Relaxed structures from a DFT study of Ge on W's site at the 1/2⟨111⟩ 71° mixed dislocation in W (Im-3m)

They can include metastable forms and reference structures, such as a clean host or a free molecule. Learned potentials proposed many of the starting structures, and made any amorphous part.

The defect in the dipole's cell (GeW608), relaxed in PBEsol with the first 414 atoms held:
609
Lattice="37.532 0 -0.4553 1.2473 31.2353 0.4388 0 0 8.1959" pbc="T T T"
W 36.922 8.81 -0.157
W 33.022 10.916 -0.154
W 36.726 13.341 -0.213
W 25.342 1.913 -0.13
W 33.29 2.059 -0.055
W 29.279 4.149 -0.1
W 21.42 4.219 -0.142
W 37.208 4.397 -0.07
W 25.363 6.362 -0.116
W 33.159 6.452 -0.11
W 17.566 6.561 -0.118
W 29.231 8.595 -0.12
W 21.526 8.669 -0.101
W 25.385 10.83 -0.106
W 17.797 11.057 -0.054
W 37.399 0.061 0.01
W 13.908 8.953 -0.039
W 6.756 9.249 0.12
W 10.371 11.446 0.058
W 6.653 13.708 0.131
W 2.994 11.273 0.212
W 3.523 6.744 0.343
W 3.838 2.419 0.469
W 7.911 0.322 0.568
W 7.907 4.784 0.565
W 15.943 0.062 0.672
W 20.04 2.066 0.737
W 11.978 2.424 0.666
W 35.546 11.012 0.735
W 27.98 1.911 0.811
W 24.043 4.155 0.781
W 31.907 4.207 0.823
W 16.131 4.413 0.751
W 27.957 6.356 0.797
W 20.171 6.474 0.792
W 35.771 6.537 0.798
W 12.288 6.76 0.789
W 24.091 8.611 0.802
W 31.803 8.641 0.783
W 16.423 8.842 0.838
W 27.934 10.818 0.79
W 20.313 10.959 0.836
W 35.968 2.169 0.872
W 12.826 11.303 0.92
W 16.62 13.393 0.892
W 9.076 9.259 1.008
W 9.16 13.718 0.997
W 12.926 15.843 0.955
W 9.161 18.182 1.005
W 5.337 20.39 1.029
W 12.977 20.359 0.983
W 1.452 22.523 1.033
W 9.16 22.655 1.008
W 13.052 24.835 1.013
W 5.264 24.85 1.003
W 1.271 26.945 0.972
W 9.16 27.111 1.008
W 5.193 29.272 0.968
W 13.122 29.267 1.047
W 5.451 11.428 1.072
W 1.678 13.475 1.123
W 5.385 15.907 1.051
W 1.591 18.018 1.079
W 1.912 8.925 1.174
W 2.36 4.516 1.311
W 6.277 6.861 1.318
W 33.258 31.059 1.315
W 2.561 0.18 1.399
W 6.558 2.53 1.437
W 37.383 29.07 1.386
W 10.575 0.283 1.526
W 37.806 20.226 1.523
W 37.581 24.701 1.46
W 14.682 2.297 1.61
W 10.719 4.663 1.593
W 34.229 13.221 1.635
W 37.92 15.684 1.569
W 22.698 1.971 1.667
W 30.627 1.967 1.747
W 26.66 4.128 1.707
W 18.784 4.309 1.671
W 34.549 4.293 1.742
W 22.768 6.404 1.702
W 30.556 6.389 1.712
W 14.949 6.658 1.708
W 26.66 8.584 1.707
W 18.968 8.748 1.732
W 34.368 8.715 1.682
W 30.483 10.849 1.685
W 22.843 10.88 1.731
W 11.452 9.096 1.848
W 15.3 11.17 1.795
W 19.111 13.28 1.779
W 15.421 15.735 1.838
W 7.911 11.514 1.931
W 11.654 13.638 1.864
W 7.902 15.95 1.929
W 11.69 18.141 1.892
W 15.507 20.279 1.878
W 7.886 20.421 1.924
W 4.017 22.598 1.932
W 11.729 22.629 1.912
W 15.649 24.765 1.923
W 7.863 24.883 1.917
W 3.912 27.032 1.891
W 11.777 27.084 1.933
W 7.839 29.327 1.903
W 4.376 9.074 2.019
W 4.16 13.613 1.998
W 4.102 18.114 1.963
W 15.78 29.173 1.978
W 19.877 31.177 2.043
W 0.517 11.131 2.072
W 0.861 6.637 2.158
W 35.952 31.177 2.249
W 5.245 0.282 2.342
W 1.129 2.289 2.257
W 5.096 4.655 2.27
W 9.261 2.533 2.429
W 13.256 0.18 2.469
W 17.369 2.176 2.541
W 9.531 6.867 2.54
W 36.726 13.341 2.519
W 25.342 1.913 2.602
W 29.279 4.149 2.632
W 21.42 4.219 2.59
W 13.451 4.529 2.555
W 25.363 6.362 2.616
W 33.159 6.452 2.622
W 17.566 6.561 2.614
W 29.231 8.595 2.612
W 21.526 8.669 2.631
W 36.922 8.81 2.575
W 25.385 10.83 2.626
W 33.022 10.916 2.578
W 37.399 0.061 2.742
W 33.29 2.059 2.677
W 37.208 4.397 2.662
W 13.908 8.953 2.693
W 17.797 11.057 2.678
W 14.137 13.515 2.74
W 10.371 11.446 2.79
W 10.42 15.925 2.807
W 14.206 18.062 2.78
W 6.628 18.173 2.849
W 10.435 20.409 2.82
W 6.588 22.644 2.835
W 14.294 22.57 2.815
W 2.66 24.786 2.824
W 10.456 24.877 2.831
W 6.541 27.09 2.815
W 2.529 29.18 2.769
W 10.478 29.326 2.844
W 6.756 9.249 2.852
W 2.994 11.273 2.944
W 6.653 13.708 2.863
W 2.88 15.809 2.904
W 2.798 20.323 2.869
W 14.401 27.02 2.856
W 3.523 6.744 3.075
W 3.838 2.419 3.201
W 7.911 0.322 3.3
W 7.907 4.784 3.297
W 15.943 0.062 3.404
W 11.978 2.424 3.398
W 27.98 1.911 3.543
W 20.04 2.066 3.469
W 24.043 4.155 3.513
W 16.131 4.413 3.483
W 27.957 6.356 3.529
W 20.171 6.474 3.524
W 35.771 6.537 3.53
W 12.288 6.76 3.521
W 24.091 8.611 3.534
W 31.803 8.641 3.515
W 27.934 10.818 3.522
W 35.546 11.012 3.467
W 35.968 2.169 3.604
W 31.907 4.207 3.555
W 16.423 8.842 3.57
W 20.313 10.959 3.568
W 16.62 13.393 3.624
W 9.076 9.259 3.741
W 12.826 11.303 3.652
W 9.16 13.718 3.729
W 12.926 15.843 3.687
W 9.161 18.182 3.737
W 12.977 20.359 3.715
W 9.16 22.655 3.74
W 13.052 24.835 3.745
W 5.264 24.85 3.735
W 1.271 26.945 3.704
W 9.16 27.111 3.74
W 5.193 29.272 3.7
W 5.451 11.428 3.804
W 5.385 15.907 3.783
W 1.591 18.018 3.811
W 5.337 20.39 3.761
W 1.452 22.523 3.765
W 13.122 29.267 3.779
W 1.912 8.925 3.906
W 1.678 13.475 3.855
W 2.36 4.516 4.043
W 6.277 6.861 4.05
W 33.258 31.059 4.047
W 2.561 0.18 4.131
W 37.383 29.07 4.118
W 6.558 2.53 4.169
W 37.581 24.701 4.192
W 10.576 0.283 4.258
W 14.682 2.297 4.342
W 10.719 4.663 4.325
W 37.92 15.684 4.301
W 37.806 20.226 4.255
W 22.698 1.971 4.399
W 26.66 4.128 4.439
W 18.784 4.309 4.403
W 22.768 6.404 4.434
W 30.556 6.389 4.444
W 14.949 6.658 4.44
W 26.66 8.584 4.439
W 34.368 8.715 4.414
W 30.483 10.849 4.417
W 34.229 13.221 4.367
W 30.627 1.967 4.479
W 34.549 4.293 4.474
W 18.968 8.748 4.464
W 22.843 10.88 4.463
W 15.3 11.17 4.526
W 19.111 13.28 4.511
W 11.452 9.096 4.58
W 11.655 13.638 4.596
W 15.421 15.735 4.57
W 11.69 18.141 4.624
W 15.507 20.279 4.61
W 11.729 22.629 4.644
W 7.863 24.883 4.649
W 3.912 27.032 4.623
W 7.839 29.327 4.635
W 7.911 11.514 4.663
W 4.16 13.613 4.73
W 7.902 15.95 4.661
W 4.102 18.114 4.695
W 7.886 20.421 4.656
W 4.017 22.598 4.664
W 15.649 24.765 4.655
W 11.777 27.084 4.665
W 15.78 29.173 4.71
W 4.376 9.074 4.751
W 0.517 11.131 4.804
W 19.877 31.177 4.775
W 0.861 6.637 4.89
W 1.129 2.289 4.989
W 5.096 4.655 5.002
W 35.952 31.177 4.981
W 5.245 0.282 5.074
W 13.256 0.18 5.201
W 9.261 2.533 5.161
W 25.342 1.913 5.334
W 17.369 2.176 5.273
W 21.42 4.219 5.322
W 13.451 4.529 5.287
W 25.363 6.362 5.348
W 17.566 6.561 5.346
W 9.53 6.866 5.272
W 29.231 8.595 5.344
W 36.922 8.81 5.307
W 33.022 10.916 5.31
W 36.726 13.341 5.251
W 33.29 2.059 5.409
W 29.279 4.149 5.364
W 37.207 4.397 5.394
W 33.159 6.452 5.354
W 21.526 8.669 5.363
W 13.908 8.953 5.425
W 25.385 10.83 5.358
W 17.797 11.057 5.41
W 37.399 0.061 5.474
W 10.371 11.446 5.522
W 14.137 13.515 5.472
W 10.42 15.925 5.539
W 14.206 18.062 5.511
W 14.294 22.57 5.547
W 6.541 27.09 5.547
W 2.529 29.18 5.501
W 6.756 9.249 5.584
W 6.653 13.708 5.595
W 2.88 15.809 5.636
W 6.628 18.173 5.581
W 2.798 20.323 5.601
W 10.435 20.409 5.552
W 6.588 22.644 5.567
W 2.66 24.786 5.556
W 10.456 24.877 5.563
W 14.401 27.02 5.588
W 10.478 29.326 5.576
W 2.994 11.273 5.676
W 3.523 6.744 5.807
W 3.838 2.419 5.933
W 7.911 0.322 6.032
W 7.907 4.784 6.029
W 15.943 0.062 6.136
W 11.978 2.424 6.13
W 20.04 2.066 6.201
W 24.043 4.155 6.245
W 16.131 4.413 6.215
W 31.803 8.641 6.246
W 35.546 11.012 6.199
W 27.98 1.911 6.275
W 35.968 2.169 6.336
W 31.907 4.207 6.287
W 27.957 6.356 6.261
W 20.171 6.474 6.256
W 35.771 6.537 6.262
W 12.288 6.76 6.253
W 24.091 8.611 6.266
W 16.423 8.842 6.302
W 27.934 10.818 6.254
W 20.313 10.959 6.3
W 12.826 11.303 6.384
W 16.62 13.393 6.356
W 12.926 15.843 6.419
W 12.977 20.359 6.447
W 1.271 26.945 6.436
W 5.193 29.272 6.432
W 9.076 9.26 6.472
W 5.451 11.428 6.536
W 9.16 13.718 6.46
W 5.385 15.907 6.515
W 1.591 18.018 6.543
W 9.161 18.182 6.469
W 5.337 20.39 6.493
W 1.452 22.523 6.497
W 9.16 22.655 6.472
W 13.052 24.835 6.477
W 5.264 24.85 6.467
W 9.16 27.111 6.472
W 13.122 29.267 6.511
W 1.912 8.925 6.638
W 1.678 13.475 6.587
W 2.36 4.516 6.775
W 6.277 6.861 6.782
W 33.258 31.059 6.779
W 2.561 0.18 6.863
W 6.558 2.53 6.901
W 37.581 24.701 6.924
W 37.383 29.07 6.85
W 10.575 0.283 6.99
W 37.92 15.684 7.033
W 37.806 20.226 6.987
W 22.698 1.971 7.132
W 14.682 2.297 7.074
W 18.784 4.309 7.135
W 10.719 4.663 7.057
W 34.368 8.715 7.146
W 30.483 10.849 7.149
W 34.229 13.221 7.099
W 30.627 1.967 7.211
W 26.66 4.128 7.171
W 34.549 4.293 7.206
W 22.768 6.404 7.166
W 30.556 6.389 7.176
W 14.949 6.658 7.172
W 26.66 8.584 7.171
W 18.968 8.748 7.196
W 22.843 10.88 7.195
W 19.111 13.28 7.243
W 11.452 9.096 7.312
W 15.3 11.17 7.259
W 11.654 13.638 7.328
W 15.421 15.735 7.302
W 15.507 20.279 7.342
W 7.911 11.514 7.395
W 7.902 15.95 7.393
W 4.102 18.114 7.427
W 11.69 18.141 7.356
W 7.886 20.421 7.388
W 4.017 22.598 7.396
W 11.729 22.629 7.376
W 15.649 24.765 7.387
W 7.863 24.883 7.381
W 3.912 27.032 7.355
W 11.777 27.084 7.397
W 15.78 29.173 7.442
W 7.839 29.327 7.367
W 4.376 9.074 7.483
W 0.517 11.131 7.536
W 4.16 13.613 7.462
W 19.877 31.177 7.507
W 0.861 6.637 7.622
W 1.129 2.289 7.721
W 5.096 4.655 7.734
W 35.952 31.177 7.713
W 5.245 0.282 7.806
W 13.256 0.18 7.933
W 9.261 2.532 7.893
W 17.369 2.176 8.005
W 13.451 4.529 8.019
W 9.531 6.866 8.004
W 14.137 13.515 8.204
W 14.206 18.062 8.244
W 2.529 29.18 8.234
W 10.42 15.925 8.271
W 6.628 18.173 8.313
W 2.798 20.323 8.333
W 10.435 20.409 8.284
W 6.588 22.644 8.299
W 14.294 22.57 8.279
W 2.66 24.786 8.288
W 10.456 24.877 8.295
W 14.401 27.02 8.32
W 6.541 27.09 8.279
W 10.478 29.326 8.308
W 2.88 15.809 8.368
W 29.192 13.067 -0.136
W 21.614 13.176 -0.066
W 26.352 24.346 0.195
W 22.383 26.701 0.16
W 22.567 31.056 0.245
W 26.564 28.697 0.288
W 30.575 30.957 0.372
W 30.729 26.588 0.451
W 34.692 28.951 0.457
W 35.299 20.111 0.642
W 34.959 24.602 0.556
W 31.718 13.127 0.75
W 35.431 15.556 0.688
W 31.657 17.634 0.716
W 31.418 22.175 0.689
W 24.13 13.097 0.821
W 27.919 15.289 0.784
W 24.167 17.6 0.844
W 27.896 19.727 0.783
W 20.399 15.504 0.875
W 16.709 17.96 0.934
W 20.522 20.069 0.916
W 24.381 22.128 0.852
W 16.853 22.492 0.981
W 20.882 24.579 1.004
W 17.04 26.93 1.043
W 25.117 26.561 1.122
W 21.145 28.938 1.106
W 25.246 30.954 1.189
W 29.264 28.709 1.281
W 29.527 24.377 1.401
W 33.461 26.723 1.404
W 33.896 22.317 1.539
W 34.138 17.769 1.591
W 30.361 19.821 1.64
W 26.659 13.058 1.709
W 30.434 15.337 1.662
W 26.661 17.518 1.716
W 26.734 21.979 1.689
W 22.893 15.394 1.759
W 19.201 17.846 1.821
W 22.99 19.93 1.789
W 19.4 22.397 1.872
W 23.543 24.472 1.928
W 19.695 26.824 1.963
W 23.85 28.807 2.052
W 27.909 30.915 2.147
W 27.919 26.456 2.154
W 31.982 28.822 2.247
W 36.144 26.841 2.33
W 36.425 22.428 2.415
W 32.297 24.494 2.375
W 32.94 15.434 2.54
W 36.625 17.899 2.472
W 32.816 19.975 2.501
W 29.192 13.066 2.596
W 25.398 15.314 2.636
W 29.162 17.54 2.578
W 25.443 19.784 2.649
W 29.045 21.985 2.594
W 21.614 13.177 2.666
W 17.91 15.62 2.722
W 21.687 17.722 2.702
W 21.92 22.283 2.742
W 18.023 20.182 2.766
W 18.258 24.679 2.83
W 26.311 24.376 2.925
W 22.383 26.702 2.894
W 18.455 29.061 2.905
W 26.562 28.703 3.021
W 22.568 31.055 2.977
W 30.575 30.958 3.104
W 30.724 26.582 3.179
W 34.692 28.951 3.189
W 34.959 24.602 3.288
W 35.431 15.556 3.421
W 31.653 17.634 3.449
W 35.299 20.11 3.374
W 31.418 22.172 3.43
W 31.717 13.127 3.482
W 27.92 15.291 3.518
W 27.905 19.721 3.516
W 24.131 13.097 3.554
W 20.398 15.504 3.608
W 24.169 17.605 3.582
W 20.521 20.071 3.649
W 24.357 22.13 3.583
W 16.709 17.96 3.667
W 16.855 22.491 3.713
W 20.88 24.578 3.737
W 17.039 26.929 3.775
W 21.144 28.938 3.838
W 25.12 26.561 3.864
W 25.247 30.954 3.922
W 29.262 28.708 4.011
W 29.544 24.375 4.138
W 33.462 26.724 4.135
W 34.137 17.768 4.322
W 33.899 22.315 4.27
W 26.659 13.058 4.44
W 30.436 15.334 4.393
W 26.659 17.516 4.446
W 30.359 19.823 4.377
W 26.723 21.963 4.399
W 22.894 15.395 4.489
W 22.99 19.93 4.52
W 19.201 17.847 4.552
W 19.398 22.396 4.604
W 23.548 24.469 4.662
W 19.695 26.824 4.695
W 23.85 28.807 4.784
W 27.92 26.446 4.891
W 27.91 30.915 4.88
W 31.982 28.822 4.977
W 36.427 22.429 5.148
W 32.301 24.497 5.104
W 36.145 26.841 5.062
W 36.625 17.899 5.204
W 32.815 19.974 5.234
W 29.192 13.067 5.328
W 32.939 15.434 5.273
W 29.162 17.537 5.315
W 29.017 22.003 5.344
W 21.614 13.178 5.399
W 25.4 15.313 5.37
W 21.683 17.723 5.436
W 25.451 19.794 5.388
W 17.91 15.62 5.455
W 18.023 20.183 5.499
W 21.918 22.284 5.481
W 18.258 24.678 5.563
W 22.384 26.701 5.626
W 18.454 29.061 5.637
W 26.332 24.326 5.656
W 22.567 31.055 5.71
W 26.564 28.701 5.753
W 30.575 30.958 5.836
W 30.736 26.592 5.907
W 34.692 28.951 5.921
W 34.958 24.601 6.021
W 35.298 20.111 6.106
W 31.718 13.126 6.215
W 27.919 15.29 6.248
W 35.431 15.556 6.153
W 31.654 17.637 6.181
W 31.418 22.175 6.155
W 24.13 13.098 6.286
W 20.399 15.504 6.339
W 24.164 17.596 6.308
W 27.902 19.721 6.25
W 24.376 22.138 6.32
W 16.709 17.96 6.398
W 20.522 20.071 6.38
W 16.852 22.491 6.446
W 20.88 24.579 6.468
W 17.039 26.929 6.507
W 25.124 26.554 6.591
W 21.144 28.938 6.569
W 29.264 28.708 6.744
W 25.247 30.953 6.654
W 29.594 24.39 6.866
W 33.464 26.725 6.868
W 33.895 22.317 7.002
W 30.434 15.337 7.124
W 34.138 17.769 7.055
W 30.356 19.826 7.11
Ge 26.731 21.995 7.115
W 26.659 13.058 7.173
W 22.894 15.396 7.223
W 26.659 17.518 7.18
W 19.201 17.847 7.284
W 22.995 19.934 7.251
W 19.402 22.397 7.336
W 23.552 24.47 7.392
W 19.696 26.824 7.427
W 23.851 28.806 7.515
W 27.931 26.45 7.614
W 27.909 30.916 7.612
W 31.984 28.822 7.711
W 32.301 24.496 7.84
W 36.145 26.842 7.794
W 36.625 17.899 7.936
W 36.427 22.428 7.879
W 32.939 15.434 8.004
W 29.166 17.534 8.046
W 32.815 19.976 7.966
W 25.4 15.314 8.102
W 25.448 19.79 8.114
W 29.016 22.016 8.056
W 17.91 15.62 8.187
W 21.684 17.724 8.166
W 18.024 20.183 8.23
W 21.917 22.284 8.21
W 18.258 24.678 8.294
W 18.454 29.062 8.369
